Relaxed structures: P63/mmc Zr3Al3C5(0001) on P63/mmc Mg(0001)

16 cells of Zr3Al3C5(0001) on 19 of Mg(0001), with [2-1-10] along [7-810]; the film is strained by +2.4% and +2.4% in the plane and −1.2% along its normal. The learned potential PET-MAD placed the film on the substrate, for up to three pairs of terminations. DFT then relaxed up to 6 Å on each side of the interface, with the rest of the substrate held and the rest of the film rigid, and the same atoms of each slab alone.

The interface (48 Al, 80 C, 95 Mg and 48 Zr atoms), relaxed in r2SCAN+rVV10:
271
Lattice="-1.5709 -13.6042 0 10.9962 -8.1625 0 0 0 38.4" pbc="T T F"
Mg 6.284 -18.139 7.199
Mg 9.425 -18.139 7.199
Mg 1.571 -15.418 7.199
Mg 4.713 -15.418 7.199
Mg 7.855 -15.418 7.199
Mg 0 -12.697 7.199
Mg 3.142 -12.697 7.199
Mg 6.284 -12.697 7.199
Mg 9.425 -12.697 7.199
Mg 1.571 -9.976 7.199
Mg 4.713 -9.976 7.199
Mg 7.855 -9.976 7.199
Mg 0 -7.255 7.199
Mg 3.142 -7.255 7.199
Mg 6.284 -7.255 7.199
Mg 9.425 -7.255 7.199
Mg 1.571 -4.534 7.199
Mg 4.713 -4.534 7.199
Mg 0 -1.814 7.199
Mg 9.427 -19.954 9.816
Mg 4.714 -17.233 9.816
Mg 7.856 -17.233 9.816
Mg 0.001 -14.512 9.816
Mg 3.143 -14.512 9.816
Mg 6.285 -14.512 9.816
Mg 9.427 -14.512 9.816
Mg 1.572 -11.791 9.816
Mg 4.714 -11.791 9.816
Mg 7.856 -11.791 9.816
Mg 0.001 -9.07 9.816
Mg 3.143 -9.07 9.816
Mg 6.285 -9.071 9.816
Mg 9.427 -9.071 9.816
Mg 1.572 -6.35 9.816
Mg 4.714 -6.35 9.816
Mg 7.856 -6.35 9.816
Mg 0.001 -3.629 9.816
Mg 3.143 -3.629 9.816
Mg 6.283 -18.139 12.413
Mg 9.425 -18.139 12.413
Mg 1.571 -15.418 12.413
Mg 4.713 -15.418 12.413
Mg 7.854 -15.418 12.413
Mg 0 -12.697 12.413
Mg 3.142 -12.697 12.413
Mg 6.283 -12.697 12.413
Mg 9.425 -12.697 12.413
Mg 1.571 -9.976 12.413
Mg 4.713 -9.976 12.413
Mg 7.854 -9.976 12.413
Mg 0 -7.256 12.413
Mg 3.142 -7.256 12.413
Mg 6.283 -7.256 12.413
Mg 9.425 -7.256 12.413
Mg 1.571 -4.535 12.413
Mg 4.713 -4.535 12.413
Mg 0 -1.814 12.413
Mg 9.524 -19.864 14.919
Mg 7.866 -17.293 14.949
Mg 3.023 -14.469 14.924
Mg 6.255 -14.456 14.927
Mg 3.175 -9.189 14.915
Mg 9.482 -9.072 14.926
Mg 6.23 -9.04 14.95
Mg 1.546 -6.387 14.936
Mg 4.846 -17.177 14.97
Mg 9.236 -14.469 15.019
Mg 7.976 -11.646 15.012
Mg 7.839 -6.483 14.976
Mg 4.61 -6.248 14.976
Mg 0.059 -3.803 15.016
Mg 3.192 -3.585 14.952
Mg -0.082 -14.477 15.072
Mg 4.736 -11.879 15.076
Mg 0.073 -9.007 15.072
Mg 1.573 -11.786 15.155
Mg 8.635 -21.034 17.365
Mg 9.369 -18.015 17.424
Mg 1.498 -15.522 17.429
Mg 4.487 -14.654 17.366
Mg 6.684 -12.614 17.385
Mg 4.848 -9.996 17.427
Mg 2.588 -7.843 17.367
Mg -0.277 -6.954 17.387
Mg -0.119 -2.197 17.387
Mg 6.479 -18.788 17.519
Mg 7.27 -15.781 17.471
Mg 7.835 -9.283 17.47
Mg 5.619 -7.102 17.522
Mg 2.18 -4.859 17.474
Mg 5.18 -4.04 17.519
Mg 0.364 -13.054 17.89
Mg 3.267 -12.21 17.886
Mg 1.078 -10.118 17.893
Mg 9.43 -12.695 18.012
C 1.572 -11.791 19.527
C 9.435 -21.301 19.566
C 9.838 -17.885 19.632
C 1.15 -15.192 19.637
C 10.209 -14.468 19.558
C 4.307 -13.833 19.566
C 7.504 -12.488 19.557
C 10.571 -11.136 19.557
C 4.731 -10.458 19.635
C 1.974 -8.403 19.566
C 6.676 -19.248 19.672
C 3.91 -17.248 19.674
C 7.064 -15.881 19.672
C 7.853 -9.058 19.67
C 5.13 -7.041 19.675
C 2.371 -4.992 19.672
Al 7.858 -17.673 19.81
Al 5.111 -15.688 19.849
Al 5.903 -8.851 19.813
Al 8.998 -7.464 19.848
Al 3.526 -3.408 19.812
Al 8.225 -14.334 19.875
Al 2.354 -13.678 19.946
Al 5.525 -12.258 19.87
Al -0.452 -11.523 19.945
Al 8.612 -10.838 19.875
Al 2.818 -10.173 19.944
Al 0.003 -8.134 19.872
Al 3.18 -6.781 19.85
Al 6.285 -5.443 19.867
Al 0.451 -4.758 19.879
Al 0.766 -1.376 19.872
Al 9.405 -21.322 21.656
Al 6.682 -19.25 21.678
Al 9.802 -17.877 21.676
Al 3.91 -17.242 21.679
Al 7.065 -15.891 21.679
Al 1.161 -15.228 21.678
Al 10.214 -14.488 21.656
Al 4.342 -13.848 21.656
Al 7.486 -12.484 21.655
Al 1.574 -11.791 21.663
Al 10.586 -11.121 21.656
Al 4.757 -10.432 21.677
Al 7.845 -9.054 21.678
Al 1.972 -8.366 21.656
Al 5.127 -7.044 21.68
Al 2.381 -4.986 21.68
C 5.1 -15.649 22.241
C 8.258 -14.289 22.22
C 2.357 -13.607 22.178
C 5.519 -12.261 22.199
C -0.392 -11.56 22.177
C 8.636 -10.887 22.219
C 2.756 -10.203 22.177
C 0.009 -8.139 22.197
C 9.037 -7.472 22.24
C 3.153 -6.808 22.24
C 0.396 -4.752 22.218
C 0.765 -1.366 22.199
C 7.862 -17.68 22.287
C 5.897 -8.85 22.288
C 6.287 -5.443 22.276
C 3.531 -3.401 22.29
Zr 8.636 -19.498 23.888
Zr 5.894 -17.467 23.891
Zr 9.031 -16.099 23.891
Zr 3.147 -15.434 23.888
Zr 6.29 -14.064 23.887
Zr 0.394 -13.384 23.887
Zr 9.431 -12.702 23.894
Zr 3.544 -12.026 23.887
Zr 6.689 -10.658 23.89
Zr 0.792 -9.976 23.888
Zr 9.822 -9.302 23.887
Zr 3.943 -8.616 23.888
Zr 7.073 -7.257 23.89
Zr 1.185 -6.579 23.887
Zr 4.33 -5.22 23.891
Zr 1.577 -3.187 23.891
C 9.43 -21.316 25.074
C 6.681 -19.276 25.074
C 9.823 -17.915 25.074
C 3.932 -17.235 25.074
C 7.074 -15.875 25.074
C 1.183 -15.194 25.074
C 10.216 -14.514 25.074
C 4.325 -13.834 25.074
C 7.467 -12.474 25.074
C 1.576 -11.793 25.074
C 10.608 -11.113 25.074
C 4.718 -10.433 25.074
C 7.859 -9.072 25.074
C 1.969 -8.392 25.074
C 5.11 -7.032 25.074
C 2.361 -4.991 25.074
Zr 7.859 -17.689 26.443
Zr 5.11 -15.649 26.443
Zr 8.251 -14.288 26.443
Zr 2.361 -13.608 26.443
Zr 5.502 -12.248 26.443
Zr -0.388 -11.568 26.443
Zr 8.644 -10.887 26.443
Zr 2.753 -10.207 26.443
Zr 5.895 -8.847 26.443
Zr 0.004 -8.166 26.443
Zr 9.037 -7.486 26.443
Zr 3.146 -6.806 26.443
Zr 6.288 -5.446 26.443
Zr 0.397 -4.765 26.443
Zr 3.539 -3.405 26.443
Zr 0.79 -1.364 26.443
C 8.644 -19.505 27.83
C 5.895 -17.464 27.83
C 9.037 -16.104 27.83
C 3.146 -15.424 27.83
C 6.288 -14.063 27.83
C 0.397 -13.383 27.83
C 9.43 -12.703 27.83
C 3.539 -12.022 27.83
C 6.681 -10.662 27.83
C 0.79 -9.982 27.83
C 9.822 -9.302 27.83
C 3.931 -8.621 27.83
C 7.073 -7.261 27.83
C 1.182 -6.581 27.83
C 4.324 -5.22 27.83
C 1.575 -3.18 27.83
Zr 9.43 -21.318 29.007
Zr 6.681 -19.277 29.007
Zr 9.822 -17.917 29.007
Zr 3.932 -17.237 29.007
Zr 7.074 -15.876 29.007
Zr 1.183 -15.196 29.007
Zr 10.215 -14.516 29.007
Zr 4.324 -13.836 29.007
Zr 7.466 -12.475 29.007
Zr 1.575 -11.795 29.007
Zr 10.608 -11.115 29.007
Zr 4.717 -10.435 29.007
Zr 7.859 -9.074 29.007
Zr 1.968 -8.394 29.007
Zr 5.11 -7.034 29.007
Zr 2.361 -4.993 29.007
C 7.857 -17.69 30.794
C 5.108 -15.649 30.794
C 8.25 -14.289 30.794
C 2.359 -13.608 30.794
C 5.501 -12.248 30.794
C -0.39 -11.568 30.794
C 8.643 -10.887 30.794
C 2.752 -10.207 30.794
C 5.893 -8.847 30.794
C 0.003 -8.167 30.794
C 9.035 -7.486 30.794
C 3.144 -6.806 30.794
C 6.286 -5.446 30.794
C 0.395 -4.766 30.794
C 3.537 -3.405 30.794
C 0.788 -1.365 30.794
Al 8.644 -19.503 31.191
Al 5.895 -17.462 31.191
Al 9.037 -16.102 31.191
Al 3.146 -15.422 31.191
Al 6.288 -14.061 31.191
Al 0.397 -13.381 31.191
Al 9.43 -12.701 31.191
Al 3.539 -12.021 31.191
Al 6.681 -10.66 31.191
Al 0.79 -9.98 31.191
Al 9.822 -9.3 31.191
Al 3.932 -8.62 31.191
Al 7.073 -7.259 31.191
Al 1.183 -6.579 31.191
Al 4.324 -5.219 31.191
Al 1.575 -3.178 31.191

The strained slab of P63/mmc Zr3Al3C5(0001) alone (48 Al, 80 C and 48 Zr atoms), relaxed in r2SCAN+rVV10:
176
Lattice="-1.5709 -13.6042 0 10.9962 -8.1625 0 0 0 25.6" pbc="T T F"
Al 7.854 -17.682 6.893
Al 5.105 -15.641 6.893
Al 8.247 -14.281 6.893
Al 2.356 -13.6 6.893
Al 5.498 -12.24 6.893
Al -0.393 -11.56 6.893
Al 8.64 -10.88 6.893
Al 2.749 -10.2 6.893
Al 5.891 -8.839 6.893
Al 0 -8.159 6.893
Al 9.033 -7.478 6.893
Al 3.142 -6.798 6.893
Al 6.283 -5.438 6.893
Al 0.393 -4.757 6.893
Al 3.534 -3.397 6.893
Al 0.785 -1.357 6.893
C 9.427 -21.313 7.061
C 6.678 -19.272 7.061
C 9.819 -17.912 7.061
C 3.928 -17.232 7.061
C 7.07 -15.871 7.061
C 1.18 -15.191 7.061
C 10.212 -14.511 7.061
C 4.321 -13.831 7.061
C 7.463 -12.47 7.061
C 1.572 -11.79 7.061
C 10.605 -11.11 7.061
C 4.714 -10.43 7.061
C 7.856 -9.069 7.061
C 1.965 -8.389 7.061
C 5.107 -7.029 7.061
C 2.358 -4.988 7.061
Al 9.43 -21.312 9.026
Al 6.681 -19.271 9.026
Al 9.823 -17.911 9.025
Al 3.932 -17.231 9.026
Al 7.074 -15.87 9.026
Al 1.183 -15.19 9.026
Al 10.215 -14.51 9.026
Al 4.325 -13.83 9.026
Al 7.466 -12.469 9.026
Al 1.575 -11.789 9.025
Al 10.608 -11.109 9.025
Al 4.717 -10.429 9.026
Al 7.859 -9.068 9.026
Al 1.968 -8.388 9.026
Al 5.11 -7.028 9.026
Al 2.361 -4.987 9.026
C 7.86 -17.684 9.898
C 5.111 -15.643 9.898
C 8.252 -14.283 9.898
C 2.362 -13.602 9.898
C 5.503 -12.242 9.898
C -0.387 -11.562 9.898
C 8.645 -10.882 9.898
C 2.754 -10.201 9.898
C 5.896 -8.841 9.898
C 0.005 -8.161 9.898
C 9.038 -7.481 9.898
C 3.147 -6.8 9.898
C 6.289 -5.44 9.898
C 0.398 -4.76 9.898
C 3.54 -3.399 9.898
C 0.791 -1.359 9.898
Zr 8.646 -19.499 11.306
Zr 5.897 -17.458 11.306
Zr 9.039 -16.098 11.306
Zr 3.148 -15.417 11.306
Zr 6.289 -14.057 11.306
Zr 0.399 -13.377 11.306
Zr 9.431 -12.697 11.306
Zr 3.54 -12.016 11.306
Zr 6.682 -10.656 11.306
Zr 0.791 -9.976 11.306
Zr 9.824 -9.296 11.306
Zr 3.933 -8.615 11.306
Zr 7.075 -7.255 11.306
Zr 1.184 -6.575 11.306
Zr 4.326 -5.214 11.306
Zr 1.577 -3.174 11.306
C 9.431 -21.312 12.597
C 6.683 -19.271 12.597
C 9.824 -17.911 12.597
C 3.933 -17.23 12.597
C 7.075 -15.87 12.597
C 1.184 -15.19 12.597
C 10.217 -14.51 12.597
C 4.326 -13.829 12.597
C 7.468 -12.469 12.597
C 1.577 -11.789 12.597
C 10.61 -11.109 12.597
C 4.719 -10.428 12.597
C 7.861 -9.068 12.597
C 1.97 -8.388 12.597
C 5.112 -7.027 12.597
C 2.363 -4.987 12.597
Zr 7.86 -17.685 13.966
Zr 5.111 -15.644 13.966
Zr 8.253 -14.284 13.966
Zr 2.362 -13.604 13.966
Zr 5.504 -12.243 13.966
Zr -0.387 -11.563 13.966
Zr 8.646 -10.883 13.966
Zr 2.755 -10.203 13.966
Zr 5.896 -8.842 13.966
Zr 0.006 -8.162 13.966
Zr 9.038 -7.482 13.966
Zr 3.147 -6.801 13.966
Zr 6.289 -5.441 13.966
Zr 0.398 -4.761 13.966
Zr 3.54 -3.4 13.966
Zr 0.791 -1.36 13.966
C 8.646 -19.5 15.354
C 5.896 -17.459 15.354
C 9.038 -16.099 15.354
C 3.147 -15.419 15.354
C 6.289 -14.058 15.354
C 0.398 -13.378 15.354
C 9.431 -12.698 15.354
C 3.54 -12.018 15.354
C 6.682 -10.657 15.354
C 0.791 -9.977 15.354
C 9.824 -9.297 15.354
C 3.933 -8.617 15.354
C 7.075 -7.256 15.354
C 1.184 -6.576 15.354
C 4.326 -5.216 15.354
C 1.577 -3.175 15.354
Zr 9.431 -21.313 16.53
Zr 6.682 -19.273 16.53
Zr 9.824 -17.912 16.53
Zr 3.933 -17.232 16.53
Zr 7.075 -15.872 16.53
Zr 1.184 -15.192 16.53
Zr 10.217 -14.511 16.53
Zr 4.326 -13.831 16.53
Zr 7.467 -12.471 16.53
Zr 1.577 -11.79 16.53
Zr 10.609 -11.11 16.53
Zr 4.718 -10.43 16.53
Zr 7.86 -9.07 16.53
Zr 1.969 -8.389 16.53
Zr 5.111 -7.029 16.53
Zr 2.362 -4.988 16.53
C 7.858 -17.685 18.317
C 5.109 -15.644 18.317
C 8.251 -14.284 18.317
C 2.36 -13.604 18.317
C 5.502 -12.243 18.317
C -0.389 -11.563 18.317
C 8.644 -10.883 18.317
C 2.753 -10.203 18.317
C 5.895 -8.842 18.317
C 0.004 -8.162 18.317
C 9.037 -7.482 18.317
C 3.146 -6.802 18.317
C 6.287 -5.441 18.317
C 0.397 -4.761 18.317
C 3.538 -3.401 18.317
C 0.789 -1.36 18.317
Al 8.646 -19.498 18.715
Al 5.896 -17.458 18.715
Al 9.038 -16.097 18.715
Al 3.148 -15.417 18.715
Al 6.289 -14.057 18.715
Al 0.398 -13.376 18.715
Al 9.431 -12.696 18.715
Al 3.54 -12.016 18.715
Al 6.682 -10.656 18.715
Al 0.791 -9.975 18.715
Al 9.824 -9.295 18.715
Al 3.933 -8.615 18.715
Al 7.075 -7.255 18.715
Al 1.184 -6.574 18.715
Al 4.326 -5.214 18.715
Al 1.577 -3.173 18.715

The interface (48 Al, 80 C, 95 Mg and 48 Zr atoms), relaxed in r2SCAN+rVV10:
271
Lattice="-1.5709 -13.6042 0 10.9962 -8.1625 0 0 0 38.4" pbc="T T F"
Mg 6.284 -18.139 6.779
Mg 9.425 -18.139 6.779
Mg 1.571 -15.418 6.779
Mg 4.713 -15.418 6.779
Mg 7.855 -15.418 6.779
Mg 0 -12.697 6.779
Mg 3.142 -12.697 6.779
Mg 6.284 -12.697 6.779
Mg 9.425 -12.697 6.779
Mg 1.571 -9.976 6.779
Mg 4.713 -9.976 6.779
Mg 7.855 -9.976 6.779
Mg 0 -7.255 6.779
Mg 3.142 -7.255 6.779
Mg 6.284 -7.255 6.779
Mg 9.425 -7.255 6.779
Mg 1.571 -4.534 6.779
Mg 4.713 -4.534 6.779
Mg 0 -1.814 6.779
Mg 9.427 -19.954 9.395
Mg 4.714 -17.233 9.395
Mg 7.856 -17.233 9.395
Mg 0.001 -14.512 9.395
Mg 3.143 -14.512 9.395
Mg 6.285 -14.512 9.395
Mg 9.427 -14.512 9.395
Mg 1.572 -11.791 9.395
Mg 4.714 -11.791 9.395
Mg 7.856 -11.791 9.395
Mg 0.001 -9.07 9.395
Mg 3.143 -9.07 9.395
Mg 6.285 -9.071 9.395
Mg 9.427 -9.071 9.395
Mg 1.572 -6.35 9.395
Mg 4.714 -6.35 9.395
Mg 7.856 -6.35 9.395
Mg 0.001 -3.629 9.395
Mg 3.143 -3.629 9.395
Mg 6.283 -18.139 11.992
Mg 9.425 -18.139 11.992
Mg 1.571 -15.418 11.992
Mg 4.713 -15.418 11.992
Mg 7.854 -15.418 11.992
Mg 0 -12.697 11.992
Mg 3.142 -12.697 11.992
Mg 6.283 -12.697 11.992
Mg 9.425 -12.697 11.992
Mg 1.571 -9.976 11.992
Mg 4.713 -9.976 11.992
Mg 7.854 -9.976 11.992
Mg 0 -7.256 11.992
Mg 3.142 -7.256 11.992
Mg 6.283 -7.256 11.992
Mg 9.425 -7.256 11.992
Mg 1.571 -4.535 11.992
Mg 4.713 -4.535 11.992
Mg 0 -1.814 11.992
Mg 3.135 -14.52 14.521
Mg 9.417 -14.504 14.526
Mg 7.86 -6.342 14.519
Mg 9.426 -19.946 14.61
Mg 4.708 -17.233 14.599
Mg 7.86 -17.239 14.598
Mg -0.018 -14.494 14.587
Mg 6.291 -14.505 14.603
Mg 1.558 -11.775 14.553
Mg 4.734 -11.79 14.572
Mg 7.852 -11.79 14.621
Mg -0.012 -9.089 14.578
Mg 3.145 -9.069 14.603
Mg 6.271 -9.085 14.559
Mg 9.417 -9.089 14.584
Mg 1.591 -6.343 14.55
Mg 4.697 -6.327 14.576
Mg 0.022 -3.619 14.582
Mg 3.143 -3.625 14.611
Mg 3.159 -12.723 16.94
Mg -0.028 -7.264 16.947
Mg 6.286 -7.219 16.96
Mg 6.296 -18.171 17.118
Mg 1.492 -15.386 17.106
Mg 4.649 -15.413 17.127
Mg 7.884 -15.385 17.147
Mg 9.49 -12.647 17.101
Mg 9.42 -7.32 17.061
Mg 4.666 -10.05 17.237
Mg 1.532 -9.907 17.247
Mg 3.211 -7.274 17.229
Mg 1.644 -4.663 17.214
Mg -0.019 -1.802 17.232
Mg 0.074 -12.585 17.259
Mg 7.7 -9.966 17.27
Mg 9.34 -18.184 17.436
Mg 6.356 -12.782 17.421
Mg 4.737 -4.446 17.461
Al 7.871 -19.991 19.722
Al 5.141 -17.977 19.736
Al 8.26 -16.606 19.739
Al 2.412 -15.936 19.728
Al 5.525 -14.581 19.736
Al -0.376 -13.934 19.738
Al 8.643 -13.24 19.725
Al 2.767 -12.537 19.713
Al 5.921 -11.131 19.736
Al 0.05 -10.517 19.734
Al 9.102 -9.806 19.741
Al 3.167 -9.128 19.728
Al 6.314 -7.78 19.715
Al 0.422 -7.087 19.716
Al 3.52 -5.744 19.737
Al 0.782 -3.664 19.735
C 9.07 -18.419 20.428
C 6.686 -12.973 20.434
C 4.735 -4.159 20.422
C 6.306 -16.386 20.51
C 9.444 -15.029 20.506
C 3.563 -14.348 20.505
C 0.806 -12.326 20.476
C 9.833 -11.631 20.499
C 3.954 -10.935 20.484
C 7.115 -9.578 20.473
C 1.207 -8.911 20.482
C 10.241 -8.216 20.502
C 4.337 -7.544 20.488
C 7.487 -6.182 20.507
C 1.578 -5.491 20.484
C 1.995 -2.11 20.498
Zr 7.085 -18.203 21.991
Zr 4.354 -16.157 21.991
Zr 7.489 -14.812 21.994
Zr 1.601 -14.128 21.982
Zr 4.732 -12.758 21.976
Zr -1.153 -12.093 21.981
Zr 7.888 -11.399 21.981
Zr 1.995 -10.724 21.986
Zr 5.127 -9.355 21.99
Zr -0.754 -8.678 21.977
Zr 8.276 -7.995 21.98
Zr 2.377 -7.325 21.99
Zr 5.523 -5.97 21.976
Zr -0.373 -5.283 21.98
Zr 2.765 -3.915 21.982
Zr 0.027 -1.879 22.007
C 7.882 -20.014 23.249
C 5.13 -17.976 23.248
C 8.272 -16.615 23.248
C 2.382 -15.938 23.248
C 5.522 -14.575 23.249
C 8.661 -13.214 23.25
C 2.776 -12.533 23.248
C 5.916 -11.171 23.244
C 0.026 -10.495 23.244
C 3.166 -9.133 23.249
C 6.306 -7.772 23.248
C 0.417 -7.096 23.249
C 3.558 -5.733 23.245
C -0.368 -13.894 23.252
C 9.058 -9.815 23.252
C 0.812 -3.69 23.252
Zr 9.058 -18.429 24.604
Zr 6.307 -16.388 24.615
Zr 9.45 -15.028 24.61
Zr 3.559 -14.346 24.61
Zr 6.7 -12.985 24.605
Zr 0.81 -12.306 24.607
Zr 9.841 -11.628 24.612
Zr 3.952 -10.946 24.61
Zr 7.093 -9.586 24.607
Zr 1.201 -8.907 24.609
Zr 10.234 -8.223 24.613
Zr 4.344 -7.543 24.61
Zr 7.485 -6.185 24.61
Zr 1.595 -5.504 24.608
Zr 4.736 -4.145 24.603
Zr 1.99 -2.103 24.613
C 7.095 -18.204 25.994
C 4.346 -16.164 25.994
C 7.487 -14.803 25.994
C 1.596 -14.123 25.994
C 4.738 -12.763 25.994
C -1.153 -12.082 25.994
C 7.88 -11.402 25.994
C 1.989 -10.722 25.994
C 5.131 -9.361 25.994
C -0.76 -8.681 25.994
C 8.273 -8.001 25.994
C 2.382 -7.321 25.994
C 5.524 -5.961 25.994
C -0.367 -5.28 25.994
C 2.775 -3.92 25.994
C 0.026 -1.879 25.994
Zr 7.88 -20.018 27.225
Zr 5.131 -17.978 27.225
Zr 8.273 -16.617 27.225
Zr 2.382 -15.937 27.225
Zr 5.524 -14.577 27.225
Zr -0.367 -13.896 27.225
Zr 8.666 -13.216 27.225
Zr 2.775 -12.536 27.225
Zr 5.917 -11.176 27.225
Zr 0.026 -10.495 27.225
Zr 9.059 -9.815 27.225
Zr 3.168 -9.135 27.225
Zr 6.31 -7.775 27.225
Zr 0.419 -7.094 27.225
Zr 3.56 -5.734 27.225
Zr 0.811 -3.693 27.225
C 9.058 -18.43 28.641
C 6.309 -16.389 28.641
C 9.451 -15.029 28.641
C 3.56 -14.349 28.641
C 6.702 -12.988 28.641
C 0.811 -12.308 28.641
C 9.844 -11.628 28.641
C 3.953 -10.947 28.641
C 7.095 -9.587 28.641
C 1.204 -8.907 28.641
C 10.236 -8.227 28.641
C 4.346 -7.546 28.641
C 7.487 -6.186 28.641
C 1.596 -5.506 28.641
C 4.738 -4.145 28.641
C 1.989 -2.105 28.641
Al 7.095 -18.202 29.504
Al 4.346 -16.161 29.504
Al 7.488 -14.801 29.504
Al 1.597 -14.121 29.504
Al 4.739 -12.76 29.504
Al -1.152 -12.08 29.504
Al 7.88 -11.4 29.504
Al 1.99 -10.72 29.504
Al 5.131 -9.359 29.504
Al -0.759 -8.679 29.504
Al 8.273 -7.999 29.504
Al 2.382 -7.319 29.504
Al 5.524 -5.958 29.504
Al -0.367 -5.278 29.504
Al 2.775 -3.918 29.504
Al 0.026 -1.877 29.504
C 7.091 -18.207 31.469
C 4.342 -16.166 31.469
C 7.484 -14.806 31.469
C 1.593 -14.126 31.469
C 4.735 -12.765 31.469
C -1.156 -12.085 31.469
C 7.877 -11.405 31.469
C 1.986 -10.725 31.469
C 5.128 -9.364 31.469
C -0.763 -8.684 31.469
C 8.269 -8.004 31.469
C 2.378 -7.323 31.469
C 5.52 -5.963 31.469
C -0.371 -5.283 31.469
C 2.771 -3.922 31.469
C 0.022 -1.882 31.469
Al 9.055 -18.432 31.642
Al 6.306 -16.392 31.642
Al 9.448 -15.031 31.642
Al 3.557 -14.351 31.642
Al 6.699 -12.99 31.642
Al 0.808 -12.31 31.642
Al 9.841 -11.63 31.642
Al 3.95 -10.95 31.642
Al 7.092 -9.589 31.642
Al 1.201 -8.909 31.642
Al 10.233 -8.229 31.642
Al 4.343 -7.549 31.642
Al 7.484 -6.188 31.642
Al 1.593 -5.508 31.642
Al 4.735 -4.148 31.642
Al 1.986 -2.107 31.642
